Relaxed point defects in Ru4TeSe7 (Pm)

Each is one defect in a periodic cell, named by the atoms that it adds and removes. Nearby atoms may have rearranged, and its site needn't be the most stable one. Unless it was free, the lattice is the bulk crystal's, which may come from another functional.

Ru in place of one Te atom (Ru17Se28Te3, charge -4), relaxed in r2SCAN+rVV10:
48
Lattice="-9.8864 0 -0.0892 -4.9102 7.5734 5.9862 4.9102 7.5734 -5.9862" pbc="T T T"
Ru 0.139 7.582 -5.962
Ru -2.588 7.556 -5.778
Te 1.123 7.572 -3.691
Ru -7.401 5.612 -3.034
Ru -7.396 9.537 -3.026
Ru -2.391 9.482 -2.959
Ru -2.371 5.648 -2.948
Se -5.822 7.587 -2.455
Se -5.97 3.756 -2.268
Se -5.98 11.396 -2.25
Se -1.053 3.794 -2.186
Se -1.113 7.57 -2.205
Se -1.059 11.335 -2.205
Se -8.686 1.852 -0.947
Se -8.672 13.305 -0.928
Se -3.495 1.97 -0.787
Se -8.458 5.689 -0.837
Se -3.574 5.706 -0.844
Se -3.571 9.448 -0.835
Se -8.464 9.476 -0.832
Se -3.495 13.195 -0.792
Ru -5.007 7.573 -0.087
Ru -9.895 11.331 -0.054
Ru -9.896 3.823 -0.041
Ru -4.949 3.814 -0.048
Ru -0.035 7.576 -0.025
Ru -4.943 11.334 -0.042
Se -6.392 5.68 0.695
Se -6.395 9.464 0.707
Se -1.359 1.893 0.829
Se -1.411 5.679 0.782
Se -1.433 9.455 0.765
Se -1.366 13.251 0.82
Se -6.181 1.868 0.914
Se -6.168 13.277 0.923
Se -8.79 3.729 2.179
Se -3.859 3.784 2.215
Te -8.915 7.575 2.224
Te -3.931 7.563 2.175
Se -8.794 11.432 2.166
Se -3.83 11.362 2.2
Ru -7.398 5.607 2.936
Ru -2.491 5.636 2.992
Ru -7.398 9.547 2.955
Ru -2.467 9.505 2.968
Se -6.129 7.579 3.696
Se -11.111 7.577 3.939
Ru -5.178 7.565 5.833

Ru in place of one Te atom (Ru17Se28Te3, charge +1, atomic moments summing to 1 μB), loosely relaxed in r2SCAN+rVV10:
48
Lattice="-9.8864 0 -0.0892 -4.9102 7.5734 5.9862 4.9102 7.5734 -5.9862" pbc="T T T"
Ru -4.868 7.582 -5.969
Te 1.039 7.57 -3.806
Ru -3.926 7.578 -3.717
Ru -7.385 5.625 -3.111
Ru -2.555 5.731 -3.107
Ru -2.543 9.41 -3.119
Ru -7.385 9.525 -3.102
Se -5.902 7.566 -2.393
Se -5.925 3.785 -2.312
Se -0.987 3.812 -2.254
Se -1.119 7.567 -2.298
Se -0.979 11.336 -2.264
Se -5.917 11.362 -2.311
Se -8.426 5.682 -0.874
Se -8.425 9.469 -0.875
Se -8.406 13.226 -0.853
Se -8.407 1.924 -0.843
Se -3.476 1.902 -0.818
Se -3.503 5.66 -0.809
Se -3.501 9.484 -0.813
Se -3.472 13.256 -0.818
Ru -9.847 3.799 -0.096
Ru -4.902 3.774 -0.058
Ru -4.95 7.567 -0.096
Ru -0.021 7.571 -0.078
Ru -9.851 11.354 -0.112
Ru -4.898 11.373 -0.057
Se -6.355 1.886 0.653
Se -1.36 1.914 0.748
Se -6.359 5.666 0.67
Se -1.413 5.669 0.706
Se -6.355 9.483 0.674
Se -1.416 9.473 0.704
Se -1.377 13.232 0.744
Se -6.369 13.257 0.652
Se -8.802 3.778 2.145
Te -8.811 7.573 2.13
Se -8.818 11.378 2.143
Se -3.849 3.776 2.201
Te -3.901 7.566 2.207
Se -3.855 11.37 2.204
Ru -12.31 5.631 2.89
Ru -7.354 5.62 2.946
Ru -12.309 9.513 2.887
Ru -7.354 9.539 2.945
Se -10.931 7.578 3.659
Se -5.99 7.583 3.767
Ru -9.854 7.575 5.867

Ru in place of one Te atom (Ru17Se28Te3, charge -1, atomic moments summing to 1 μB), loosely relaxed in r2SCAN+rVV10:
48
Lattice="-9.8864 0 -0.0892 -4.9102 7.5734 5.9862 4.9102 7.5734 -5.9862" pbc="T T T"
Ru -4.985 7.571 -6.049
Te 1.02 7.568 -3.787
Ru -3.892 7.578 -3.722
Ru -7.409 5.622 -3.091
Ru -2.539 5.688 -3.064
Ru -2.532 9.447 -3.067
Ru -7.407 9.519 -3.08
Se -5.878 7.575 -2.431
Se -5.956 3.776 -2.294
Se -1.148 7.567 -2.276
Se -5.953 11.368 -2.293
Se -1.004 11.354 -2.251
Se -1.016 3.792 -2.241
Se -8.453 5.678 -0.862
Se -8.455 9.47 -0.864
Se -8.455 1.893 -0.829
Se -3.503 1.91 -0.796
Se -3.54 5.662 -0.813
Se -3.536 9.48 -0.814
Se -3.501 13.245 -0.799
Se -8.454 13.255 -0.836
Ru -9.869 3.788 -0.082
Ru -4.968 7.568 -0.093
Ru -0.047 7.57 -0.062
Ru -9.88 11.355 -0.094
Ru -4.936 3.779 -0.046
Ru -4.936 11.363 -0.04
Se -6.384 1.879 0.678
Se -6.375 5.674 0.683
Se -1.439 5.661 0.721
Se -6.377 9.471 0.686
Se -1.442 9.477 0.722
Se -6.395 13.263 0.671
Se -1.38 1.895 0.766
Se -1.392 13.249 0.765
Te -8.843 7.569 2.143
Se -8.814 3.774 2.16
Se -3.867 3.78 2.214
Te -3.922 7.564 2.2
Se -8.833 11.38 2.157
Se -3.875 11.364 2.214
Ru -12.334 5.637 2.906
Ru -12.328 9.505 2.903
Ru -7.387 5.628 2.956
Ru -7.394 9.527 2.951
Se -10.962 7.578 3.683
Se -6.02 7.589 3.765
Ru -9.876 7.572 5.884

Ru in place of one Te atom (Ru17Se28Te3, charge -3, atomic moments summing to 0.8 μB), loosely relaxed in r2SCAN+rVV10:
48
Lattice="-9.8864 0 -0.0892 -4.9102 7.5734 5.9862 4.9102 7.5734 -5.9862" pbc="T T T"
Ru 0.121 7.58 -5.958
Ru -2.576 7.573 -5.789
Te 1.127 7.573 -3.689
Ru -7.395 5.613 -3.033
Ru -2.392 5.661 -2.956
Ru -7.377 9.53 -3.022
Ru -2.407 9.48 -2.97
Se -5.791 7.579 -2.478
Se -5.963 3.763 -2.26
Se -1.062 3.813 -2.193
Se -1.109 7.572 -2.211
Se -1.052 11.329 -2.213
Se -5.974 11.397 -2.249
Se -8.684 1.856 -0.936
Se -8.676 13.297 -0.926
Se -3.492 1.958 -0.784
Se -8.453 5.694 -0.831
Se -3.56 5.704 -0.821
Se -8.454 9.465 -0.829
Se -3.563 9.45 -0.818
Se -3.497 13.202 -0.786
Ru -9.903 3.824 -0.054
Ru -5.002 7.57 -0.092
Ru -9.892 11.323 -0.056
Ru -4.935 3.812 -0.04
Ru -0.048 7.575 -0.023
Ru -4.939 11.338 -0.035
Se -6.391 5.673 0.701
Se -6.392 9.467 0.708
Se -1.37 1.896 0.813
Se -1.424 5.683 0.781
Se -1.435 9.458 0.768
Se -1.379 13.236 0.809
Se -6.182 1.881 0.902
Se -6.183 13.269 0.909
Se -8.811 3.729 2.171
Se -3.849 3.77 2.225
Te -8.905 7.577 2.218
Te -3.935 7.569 2.181
Se -8.808 11.427 2.168
Se -3.839 11.369 2.211
Ru -7.407 5.6 2.945
Ru -2.491 5.636 2.997
Ru -2.472 9.513 2.982
Ru -7.396 9.552 2.961
Se -6.132 7.578 3.701
Se -11.094 7.575 3.918
Ru -5.174 7.558 5.832

Ru in place of one Se atom (Ru17Se27Te4, charge +2), loosely relaxed in r2SCAN+rVV10:
48
Lattice="-9.8864 0 -0.0892 -4.9102 7.5734 5.9862 4.9102 7.5734 -5.9862" pbc="T T T"
Te -3.985 7.551 -3.841
Te 0.967 7.586 -3.803
Ru -2.502 5.638 -3.058
Ru 2.432 5.64 -3.007
Ru 2.445 9.514 -3.007
Ru -2.614 9.523 -2.848
Se -5.961 3.793 -2.309
Se -1.029 3.795 -2.274
Se -6.096 7.585 -2.322
Se -1.159 7.57 -2.252
Se -5.949 11.349 -2.328
Se -1.024 11.378 -2.241
Se -8.482 1.911 -0.851
Se -8.487 5.675 -0.872
Se -8.478 9.492 -0.869
Se -8.474 13.246 -0.866
Se -3.541 1.905 -0.835
Se -3.525 5.672 -0.838
Se -3.513 13.24 -0.828
Ru -3.479 9.465 -0.69
Ru -4.941 7.624 -0.176
Ru -4.959 3.794 -0.063
Ru -0.046 7.565 -0.075
Ru -4.864 11.295 -0.098
Ru -0.015 3.792 -0.022
Ru 0.009 11.384 -0.019
Se -6.384 9.467 0.647
Se -6.402 1.903 0.679
Se -1.474 1.901 0.697
Se -6.413 5.661 0.674
Se -1.46 5.673 0.706
Se -1.515 9.486 0.688
Se -6.414 13.229 0.676
Se -1.457 13.24 0.717
Se -8.864 3.816 2.13
Te -8.87 7.567 2.136
Se -8.839 11.351 2.146
Se -3.901 3.776 2.182
Te -3.92 7.563 2.191
Se -3.898 11.365 2.214
Ru -7.407 5.616 2.925
Ru -12.353 9.52 2.935
Ru -7.396 9.508 2.927
Ru -2.468 5.619 2.974
Se -10.984 7.567 3.677
Se -6.04 7.574 3.712
Ru -9.913 7.56 5.88
Ru -4.956 7.577 5.913

Ru in place of one Se atom (Ru17Se27Te4, charge +4), loosely relaxed in r2SCAN+rVV10:
48
Lattice="-9.8864 0 -0.0892 -4.9102 7.5734 5.9862 4.9102 7.5734 -5.9862" pbc="T T T"
Te -3.924 7.482 -3.816
Te 0.99 7.575 -3.789
Ru -7.426 5.646 -3.072
Ru -7.418 9.513 -3.078
Ru -2.48 5.391 -3.039
Ru -2.576 9.476 -2.859
Se -6.063 7.572 -2.313
Se -5.914 11.356 -2.333
Se -5.988 3.794 -2.245
Se -0.858 3.791 -2.198
Se -1.136 7.511 -2.227
Se -1.029 11.391 -2.243
Se -8.463 9.501 -0.865
Se -8.467 13.233 -0.862
Se -8.428 1.899 -0.804
Se -3.507 1.954 -0.791
Se -3.491 5.629 -0.801
Se -8.428 5.7 -0.824
Se -3.486 13.259 -0.817
Ru -3.462 9.454 -0.699
Ru -4.899 7.635 -0.174
Ru -9.84 3.8 -0.078
Ru -4.831 11.298 -0.106
Ru -4.942 3.798 -0.024
Ru -0.016 7.568 -0.048
Ru -0.011 11.377 -0.006
Se -6.356 9.514 0.639
Se -6.37 1.888 0.702
Se -1.428 1.909 0.736
Se -6.381 5.688 0.7
Se -1.421 5.672 0.744
Se -1.518 9.462 0.695
Se -6.389 13.188 0.668
Se -1.459 13.258 0.719
Se -8.968 11.351 2.115
Se -8.812 3.814 2.176
Se -3.891 3.777 2.218
Te -8.833 7.639 2.166
Te -3.904 7.582 2.211
Se -3.826 11.369 2.198
Ru -12.334 5.625 2.901
Ru -7.378 5.682 2.945
Ru -12.328 9.519 2.959
Ru -7.344 9.749 2.957
Se -10.957 7.581 3.698
Se -6.041 7.638 3.73
Ru -9.886 7.56 5.894
Ru -4.927 7.576 5.936

Ru in place of one Se atom (Ru17Se27Te4, charge -2), relaxed in r2SCAN+rVV10:
48
Lattice="-9.8864 0 -0.0892 -4.9102 7.5734 5.9862 4.9102 7.5734 -5.9862" pbc="T T T"
Te -3.933 7.593 -3.816
Te 0.997 7.567 -3.771
Ru -7.42 5.633 -3.073
Ru -7.418 9.513 -3.069
Ru -2.481 5.646 -3.019
Ru -2.439 9.522 -3.038
Se -5.95 3.782 -2.285
Se -6.055 7.585 -2.286
Se -5.932 11.351 -2.28
Se -1.004 3.804 -2.245
Se -1.137 7.597 -2.221
Se -1.029 11.358 -2.219
Se -8.463 1.911 -0.856
Se -3.503 1.91 -0.817
Se -8.468 5.659 -0.842
Se -3.519 5.674 -0.807
Se -8.465 9.493 -0.842
Se -3.507 13.246 -0.801
Se -8.461 13.266 -0.847
Ru -3.513 9.489 -0.713
Ru -4.959 7.559 -0.094
Ru -9.858 11.381 -0.083
Ru -4.918 3.781 -0.037
Ru -0.007 3.78 -0.002
Ru -0.02 7.568 -0.047
Ru -4.886 11.357 -0.028
Se -1.562 9.481 0.629
Se -6.355 1.9 0.7
Se -1.434 1.902 0.742
Se -6.381 5.639 0.705
Se -1.415 5.673 0.735
Se -6.328 9.467 0.679
Se -1.415 13.248 0.742
Se -6.364 13.262 0.71
Te -8.841 7.58 2.148
Se -8.811 3.775 2.171
Se -3.865 3.791 2.214
Te -3.88 7.57 2.186
Se -8.806 11.357 2.153
Se -3.85 11.361 2.215
Ru -12.315 5.637 2.902
Ru -12.335 9.515 2.936
Ru -7.36 9.515 2.944
Ru -7.394 5.634 2.959
Se -10.958 7.588 3.698
Se -6.011 7.568 3.734
Ru -9.866 7.579 5.894
Ru -4.952 7.579 5.94

Ru in place of one Se atom (Ru17Se27Te4, charge -4), loosely relaxed in r2SCAN+rVV10:
48
Lattice="-9.8864 0 -0.0892 -4.9102 7.5734 5.9862 4.9102 7.5734 -5.9862" pbc="T T T"
Te -3.906 7.581 -3.863
Te 1.044 7.534 -3.809
Ru -2.559 9.54 -3.114
Ru -7.354 5.646 -3.044
Ru -2.451 5.672 -3.007
Ru 2.475 9.487 -3.018
Se -6.073 11.362 -2.366
Se -5.926 3.794 -2.254
Se -0.962 3.787 -2.284
Se -6.045 7.579 -2.283
Se -1.119 7.642 -2.268
Se -3.708 9.501 -1.016
Se -3.722 13.222 -1.022
Se -8.469 1.93 -0.871
Se -8.493 5.655 -0.889
Se -8.516 9.494 -0.915
Se -8.511 13.232 -0.91
Se -3.495 1.916 -0.809
Se -3.502 5.669 -0.809
Ru -5.133 11.356 -0.185
Ru -2.419 11.382 -0.223
Ru -4.901 3.792 -0.072
Ru -4.966 7.544 -0.077
Ru -0.018 7.542 -0.082
Ru -0.004 3.783 -0.005
Ru -9.619 11.366 0.1
Se -6.323 1.941 0.715
Se -1.429 1.902 0.736
Se -6.33 5.628 0.72
Se -1.438 5.655 0.733
Se -6.385 9.418 0.689
Se -6.387 13.292 0.686
Se -1.191 9.521 0.877
Se -1.205 13.192 0.861
Se -3.676 11.358 1.958
Se -8.83 3.79 2.098
Te -8.825 7.581 2.108
Te -3.878 7.602 2.192
Se -8.672 11.358 2.238
Se -4.045 3.78 2.329
Ru -7.493 5.618 2.863
Ru -2.437 5.655 2.967
Ru -12.279 9.502 2.966
Ru -7.358 9.47 2.976
Se -6.032 7.495 3.738
Se -10.98 7.57 3.712
Ru -9.872 7.604 5.9
Ru -4.929 7.601 5.914

Ru in place of one Se atom (Ru17Se27Te4, charge +1, atomic moments summing to 1 μB), loosely relaxed in r2SCAN+rVV10:
48
Lattice="-9.8864 0 -0.0892 -4.9102 7.5734 5.9862 4.9102 7.5734 -5.9862" pbc="T T T"
Te -3.985 7.567 -3.828
Te 0.967 7.582 -3.799
Ru -2.509 5.639 -3.051
Ru 2.434 5.64 -3.007
Ru 2.446 9.516 -3.009
Ru -2.57 9.521 -2.913
Se -5.965 3.793 -2.309
Se -1.028 3.8 -2.274
Se -6.102 7.578 -2.317
Se -1.158 7.574 -2.252
Se -5.954 11.354 -2.322
Se -1.03 11.373 -2.243
Se -8.478 1.908 -0.855
Se -8.487 5.674 -0.87
Se -8.479 9.491 -0.871
Se -8.477 13.249 -0.862
Se -3.539 1.908 -0.836
Se -3.533 5.67 -0.834
Se -3.521 13.238 -0.822
Ru -3.493 9.469 -0.688
Ru -4.952 7.615 -0.165
Ru -4.961 3.791 -0.059
Ru -0.041 7.564 -0.077
Ru -4.889 11.308 -0.093
Ru -0.013 3.788 -0.024
Ru 0.01 11.382 -0.024
Se -6.377 9.467 0.646
Se -6.403 1.902 0.676
Se -1.469 1.904 0.701
Se -6.412 5.648 0.681
Se -1.454 5.668 0.705
Se -1.523 9.471 0.684
Se -1.452 13.24 0.718
Se -6.414 13.252 0.682
Se -8.86 3.801 2.138
Te -8.866 7.574 2.133
Se -8.838 11.349 2.141
Se -3.902 3.779 2.187
Te -3.919 7.566 2.19
Se -3.891 11.36 2.21
Ru -7.416 5.619 2.932
Ru -12.354 9.516 2.933
Ru -7.388 9.511 2.928
Ru -2.467 5.623 2.974
Se -10.98 7.571 3.673
Se -6.04 7.569 3.713
Ru -9.907 7.564 5.877
Ru -4.961 7.576 5.917

Ru in place of one Se atom (Ru17Se27Te4, charge +3, atomic moments summing to 1 μB), loosely relaxed in r2SCAN+rVV10:
48
Lattice="-9.8864 0 -0.0892 -4.9102 7.5734 5.9862 4.9102 7.5734 -5.9862" pbc="T T T"
Te -3.92 7.497 -3.805
Te 0.992 7.571 -3.79
Ru -7.421 5.645 -3.073
Ru -7.419 9.516 -3.078
Ru -2.48 5.397 -3.035
Ru -2.532 9.469 -2.917
Se -6.066 7.568 -2.311
Se -5.917 11.359 -2.328
Se -5.993 3.788 -2.249
Se -0.86 3.791 -2.194
Se -1.129 7.522 -2.226
Se -1.031 11.378 -2.242
Se -8.461 9.497 -0.864
Se -8.47 13.238 -0.859
Se -8.428 1.899 -0.805
Se -3.507 1.952 -0.79
Se -3.5 5.629 -0.801
Se -8.429 5.697 -0.824
Se -3.495 13.262 -0.817
Ru -3.476 9.46 -0.685
Ru -4.912 7.629 -0.167
Ru -9.843 3.797 -0.075
Ru -4.851 11.314 -0.103
Ru -4.942 3.794 -0.025
Ru -0.011 7.567 -0.047
Ru -0.004 11.373 -0.009
Se -6.348 9.518 0.639
Se -6.373 1.89 0.701
Se -1.424 1.91 0.742
Se -6.38 5.674 0.702
Se -1.418 5.67 0.743
Se -1.521 9.451 0.695
Se -6.391 13.208 0.669
Se -1.455 13.254 0.716
Se -8.964 11.355 2.113
Se -8.804 3.799 2.186
Se -3.89 3.782 2.219
Te -8.828 7.636 2.164
Te -3.905 7.577 2.207
Se -3.825 11.371 2.194
Ru -12.332 5.627 2.903
Ru -7.374 5.682 2.951
Ru -12.342 9.519 2.956
Ru -7.343 9.747 2.957
Se -10.958 7.591 3.691
Se -6.04 7.637 3.736
Ru -9.887 7.564 5.89
Ru -4.933 7.575 5.943

Ru in place of one Se atom (Ru17Se27Te4, charge -1, atomic moments summing to 1 μB), loosely relaxed in r2SCAN+rVV10:
48
Lattice="-9.8864 0 -0.0892 -4.9102 7.5734 5.9862 4.9102 7.5734 -5.9862" pbc="T T T"
Te -3.938 7.586 -3.811
Te 0.996 7.567 -3.772
Ru -7.415 5.633 -3.074
Ru -7.422 9.514 -3.073
Ru -2.473 5.645 -3.026
Ru -2.467 9.525 -3.008
Se -5.944 3.781 -2.287
Se -0.999 3.799 -2.251
Se -6.063 7.584 -2.297
Se -5.933 11.352 -2.29
Se -1.132 7.597 -2.222
Se -1.022 11.361 -2.225
Se -8.457 1.913 -0.846
Se -3.505 1.912 -0.814
Se -8.462 5.666 -0.848
Se -3.516 5.674 -0.814
Se -8.462 9.492 -0.844
Se -3.503 13.244 -0.808
Se -8.459 13.263 -0.847
Ru -3.513 9.462 -0.678
Ru -9.882 3.786 -0.089
Ru -4.953 7.581 -0.113
Ru -9.855 11.388 -0.091
Ru -4.923 3.785 -0.037
Ru -0.012 7.563 -0.046
Ru -4.881 11.347 -0.048
Se -6.364 1.902 0.701
Se -1.435 1.905 0.739
Se -6.392 5.633 0.699
Se -1.419 5.67 0.733
Se -6.339 9.471 0.674
Se -1.532 9.47 0.657
Se -1.42 13.249 0.736
Se -6.377 13.264 0.7
Se -8.815 3.782 2.171
Se -3.869 3.793 2.215
Te -8.839 7.575 2.154
Te -3.888 7.569 2.198
Se -8.808 11.361 2.155
Se -3.852 11.364 2.217
Ru -12.314 5.637 2.906
Ru -12.335 9.515 2.945
Ru -7.366 9.516 2.945
Ru -7.386 5.633 2.953
Se -10.956 7.589 3.698
Se -6.014 7.574 3.736
Ru -9.87 7.574 5.896
Ru -4.944 7.579 5.94

Ru in place of one Se atom (Ru17Se27Te4, charge -3, atomic moments summing to 0.8 μB), loosely relaxed in r2SCAN+rVV10:
48
Lattice="-9.8864 0 -0.0892 -4.9102 7.5734 5.9862 4.9102 7.5734 -5.9862" pbc="T T T"
Te -3.912 7.585 -3.859
Te 1.04 7.54 -3.81
Ru -7.363 5.641 -3.056
Ru -2.542 9.54 -3.101
Ru -2.452 5.675 -3.014
Ru 2.467 9.493 -3.019
Se -6.072 11.364 -2.37
Se -5.922 3.793 -2.262
Se -0.973 3.79 -2.275
Se -6.053 7.585 -2.294
Se -1.108 7.641 -2.259
Se -3.706 9.487 -1.004
Se -3.703 13.235 -1.006
Se -8.467 1.931 -0.879
Se -8.48 5.652 -0.891
Se -8.499 9.488 -0.902
Se -8.491 13.249 -0.898
Se -3.499 1.912 -0.812
Se -3.504 5.671 -0.808
Ru -5.12 11.36 -0.191
Ru -2.456 11.363 -0.199
Ru -4.909 3.792 -0.072
Ru -4.977 7.547 -0.085
Ru -0.009 7.54 -0.075
Ru 0.006 3.785 -0.007
Ru -9.615 11.373 0.102
Se -6.337 1.936 0.697
Se -1.438 1.913 0.73
Se -6.341 5.631 0.698
Se -1.44 5.653 0.731
Se -6.387 9.428 0.685
Se -6.385 13.286 0.686
Se -1.185 9.523 0.865
Se -1.195 13.193 0.856
Se -3.707 11.358 1.988
Se -8.833 3.787 2.103
Te -8.816 7.571 2.112
Te -3.88 7.599 2.186
Se -8.673 11.353 2.235
Se -4.07 3.783 2.344
Ru -7.477 5.608 2.866
Ru -2.444 5.652 2.97
Ru -12.269 9.5 2.952
Ru -7.352 9.467 2.973
Se -6.022 7.495 3.737
Se -10.973 7.563 3.699
Ru -9.879 7.6 5.895
Ru -4.926 7.611 5.916

Te in place of one Ru atom (Ru15Se28Te5, charge +2), loosely relaxed in r2SCAN+rVV10:
48
Lattice="-9.8864 0 -0.0892 -4.9102 7.5734 5.9862 4.9102 7.5734 -5.9862" pbc="T T T"
Te 0.987 7.549 -3.781
Te -3.941 7.578 -3.824
Ru -7.39 5.642 -3.092
Ru -7.43 9.484 -3.059
Ru -2.482 5.647 -3.043
Ru -2.451 9.488 -3
Se -1.041 3.785 -2.458
Se -5.927 3.781 -2.305
Se -6.034 7.58 -2.289
Se -5.987 11.356 -2.252
Se -1.106 7.558 -2.25
Se -0.983 11.352 -2.228
Se -8.337 1.708 -0.905
Se -8.333 5.852 -0.896
Se -3.551 1.902 -0.825
Se -3.547 5.673 -0.821
Se -8.447 9.495 -0.838
Se -3.505 9.463 -0.785
Se -8.457 13.218 -0.839
Se -3.512 13.248 -0.786
Ru -4.979 7.57 -0.087
Ru -9.875 11.354 -0.084
Ru -4.936 3.783 -0.035
Te 0 3.779 0
Ru -0.027 7.621 -0.046
Ru -4.929 11.355 -0.038
Ru -0.034 15.082 -0.049
Se -6.349 1.894 0.718
Se -6.343 5.658 0.724
Se -6.38 9.466 0.684
Se -1.425 9.486 0.729
Se -6.384 13.243 0.682
Se -1.435 13.215 0.729
Se -1.577 1.684 0.773
Se -1.57 5.872 0.784
Se -3.877 3.777 2.237
Te -8.842 7.563 2.167
Te -3.92 7.573 2.21
Se -8.825 11.362 2.155
Se -3.808 11.351 2.166
Se -8.744 3.782 2.38
Ru -12.345 5.636 2.936
Ru -12.295 9.494 2.885
Ru -7.403 9.512 2.943
Ru -7.356 5.632 2.982
Se -10.948 7.553 3.691
Se -6.022 7.571 3.735
Ru -9.896 7.565 5.899

Te in place of one Ru atom (Ru15Se28Te5, charge +4), loosely relaxed in r2SCAN+rVV10:
48
Lattice="-9.8864 0 -0.0892 -4.9102 7.5734 5.9862 4.9102 7.5734 -5.9862" pbc="T T T"
Te 0.984 7.547 -3.778
Te -3.944 7.573 -3.817
Ru -7.405 5.639 -3.066
Ru -2.478 5.644 -3.056
Ru -7.409 9.489 -3.085
Ru -2.457 9.488 -2.993
Se -1.061 3.785 -2.459
Se -5.933 3.777 -2.302
Se -6.033 7.581 -2.287
Se -1.108 7.564 -2.256
Se -5.947 11.36 -2.262
Se -0.977 11.359 -2.231
Se -8.341 1.693 -0.88
Se -8.345 5.875 -0.884
Se -3.557 1.908 -0.831
Se -3.55 5.665 -0.837
Se -8.441 9.496 -0.848
Se -3.494 9.457 -0.778
Se -8.451 13.214 -0.846
Se -3.506 13.25 -0.78
Ru -4.974 7.571 -0.085
Ru -9.876 11.354 -0.086
Ru -4.935 3.783 -0.036
Te 0.001 3.78 -0.002
Ru -0.031 7.581 -0.045
Ru -4.928 11.355 -0.036
Se -6.342 1.897 0.731
Se -6.335 5.657 0.729
Se -6.385 9.461 0.675
Se -1.433 9.488 0.738
Se -1.441 13.212 0.739
Se -6.394 13.25 0.673
Se -1.561 1.67 0.766
Se -1.561 5.877 0.763
Se -3.872 3.783 2.231
Te -8.855 7.562 2.171
Te -3.921 7.574 2.213
Se -8.834 11.352 2.154
Se -3.847 11.35 2.184
Se -8.734 3.778 2.379
Ru -12.326 5.635 2.912
Ru -12.31 9.498 2.91
Ru -7.395 9.498 2.947
Ru -7.367 5.643 2.976
Se -10.948 7.556 3.693
Se -6.016 7.571 3.732
Ru -9.892 7.562 5.897
Ru -4.945 7.551 5.935

Te in place of one Ru atom (Ru15Se28Te5, charge +3, atomic moments summing to 0.9 μB), loosely relaxed in r2SCAN+rVV10:
48
Lattice="-9.8864 0 -0.0892 -4.9102 7.5734 5.9862 4.9102 7.5734 -5.9862" pbc="T T T"
Te 0.983 7.548 -3.778
Te -3.942 7.571 -3.82
Ru -7.401 5.641 -3.077
Ru -2.472 5.646 -3.053
Ru -7.422 9.485 -3.068
Ru -2.457 9.487 -2.999
Se -1.048 3.784 -2.459
Se -5.931 3.781 -2.303
Se -6.034 7.58 -2.29
Se -5.966 11.358 -2.26
Se -1.108 7.564 -2.25
Se -0.981 11.351 -2.228
Se -8.341 1.698 -0.888
Se -8.342 5.867 -0.886
Se -3.549 1.907 -0.835
Se -3.547 5.668 -0.834
Se -8.446 9.495 -0.839
Se -3.5 9.461 -0.782
Se -8.455 13.216 -0.84
Se -3.508 13.249 -0.785
Ru -4.974 7.567 -0.089
Ru -9.878 11.354 -0.083
Ru -4.931 3.782 -0.036
Te -0.001 3.78 -0.002
Ru -0.032 7.601 -0.041
Ru -4.927 11.356 -0.039
Se -6.342 1.896 0.724
Se -6.338 5.655 0.724
Se -6.38 9.462 0.673
Se -1.432 9.487 0.738
Se -6.386 13.249 0.673
Se -1.441 13.212 0.736
Se -1.572 1.674 0.771
Se -1.567 5.877 0.775
Se -3.875 3.779 2.235
Te -8.846 7.562 2.172
Te -3.922 7.576 2.211
Se -8.829 11.36 2.156
Se -3.829 11.351 2.174
Se -8.738 3.782 2.379
Ru -12.34 5.636 2.925
Ru -12.305 9.496 2.903
Ru -7.394 9.507 2.937
Ru -7.356 5.635 2.978
Se -10.948 7.554 3.692
Se -6.02 7.571 3.734
Ru -4.948 7.53 5.938
Ru -9.889 7.567 5.896

Te in place of one Se atom (Ru16Se27Te5, charge +2), loosely relaxed in r2SCAN+rVV10:
48
Lattice="-9.8864 0 -0.0892 -4.9102 7.5734 5.9862 4.9102 7.5734 -5.9862" pbc="T T T"
Te -3.959 7.518 -3.835
Te 1.041 7.518 -3.78
Ru -7.376 9.448 -3.07
Ru 2.437 5.397 -2.998
Ru -2.464 5.622 -3.022
Ru -2.495 9.461 -3.047
Se -6.062 7.498 -2.283
Se -1.1 7.548 -2.254
Se -5.956 11.375 -2.311
Te -0.973 11.359 -2.266
Se -5.826 3.788 -2.234
Se -1.042 3.783 -2.199
Se -8.463 1.938 -0.823
Se -3.49 1.894 -0.786
Se -8.466 5.631 -0.834
Se -3.483 5.683 -0.781
Se -8.441 9.468 -0.844
Se -3.526 9.477 -0.82
Se -3.539 13.246 -0.823
Se -8.442 13.254 -0.838
Ru -9.885 3.784 -0.062
Ru -4.908 3.788 -0.05
Ru -4.969 7.563 -0.087
Ru -4.965 11.356 -0.06
Ru -0.037 7.582 -0.05
Ru -9.83 11.359 -0.037
Se -6.371 1.898 0.7
Se -1.425 1.875 0.737
Se -6.378 5.668 0.698
Se -1.423 5.691 0.74
Se -6.399 9.447 0.674
Se -1.43 9.513 0.735
Se -1.434 13.188 0.725
Se -6.395 13.252 0.677
Se -8.828 3.78 2.178
Se -3.776 3.768 2.175
Te -8.881 7.617 2.158
Te -3.892 7.627 2.209
Se -8.758 11.36 2.176
Se -4.03 11.351 2.155
Ru -12.311 5.69 2.907
Ru -7.408 5.68 2.936
Ru -12.312 9.736 2.926
Ru -7.374 9.515 2.964
Se -11 7.64 3.7
Se -6.022 7.594 3.737
Ru -9.887 7.576 5.898
Ru -4.954 7.556 5.939
